Relaxed structures: Na4CaCS

In Na4CaCS, one S atom in 4 was replaced by P, Cl or As. All runs used one cell of 28 atoms, in which the atoms and the lattice relaxed.

P substituting for S in Na4CaCS (P-6m2), 1 in 4, relaxed in PBEsol (VASP):
{"group": "P-6m2", "cell": {"a": 8.956, "c": 8.733}, "sites": [["C", "1f", "2/3", "1/3", 0.5], ["C", "3k", 0.1674, 0.3349, 0.5], ["Ca", "1d", "1/3", "2/3", 0.5], ["Ca", "3k", 0.3317, 0.1659, 0.5], ["Na", "2g", 0, 0, 0.3159], ["Na", "2i", "2/3", "1/3", 0.1495], ["Na", "6n", 0.0007, 0.5003, 0.3144], ["Na", "6n", 0.1658, 0.3317, 0.1498], ["P", "1a", 0, 0, 0], ["S", "3j", 0.5, 0, 0]]}

Cl substituting for S in Na4CaCS (P-6m2), 1 in 4, relaxed in PBEsol (VASP):
{"group": "P-6m2", "cell": {"a": 9.018, "c": 8.746}, "sites": [["C", "1f", "2/3", "1/3", 0.5], ["C", "3k", 0.1664, 0.3327, 0.5], ["Ca", "1d", "1/3", "2/3", 0.5], ["Ca", "3k", 0.3286, 0.1643, 0.5], ["Cl", "1a", 0, 0, 0], ["Na", "2g", 0, 0, 0.3181], ["Na", "2i", "2/3", "1/3", 0.1522], ["Na", "6n", 0.179, 0.358, 0.1613], ["Na", "6n", 0.5057, 0.0115, 0.3244], ["S", "3j", 0.0004, 0.5002, 0]]}

As substituting for S in Na4CaCS (P-6m2), 1 in 4, relaxed in PBEsol (VASP):
{"group": "P-6m2", "cell": {"a": 8.976, "c": 8.766}, "sites": [["As", "1a", 0, 0, 0], ["C", "1f", "2/3", "1/3", 0.5], ["C", "3k", 0.1675, 0.335, 0.5], ["Ca", "1d", "1/3", "2/3", 0.5], ["Ca", "3k", 0.3319, 0.1659, 0.5], ["Na", "2g", 0, 0, 0.3194], ["Na", "2i", "2/3", "1/3", 0.1488], ["Na", "6n", 0.1687, 0.3375, 0.1513], ["Na", "6n", 0.5006, 0.0012, 0.3155], ["S", "3j", 0.5001, 0.0001, 0]]}
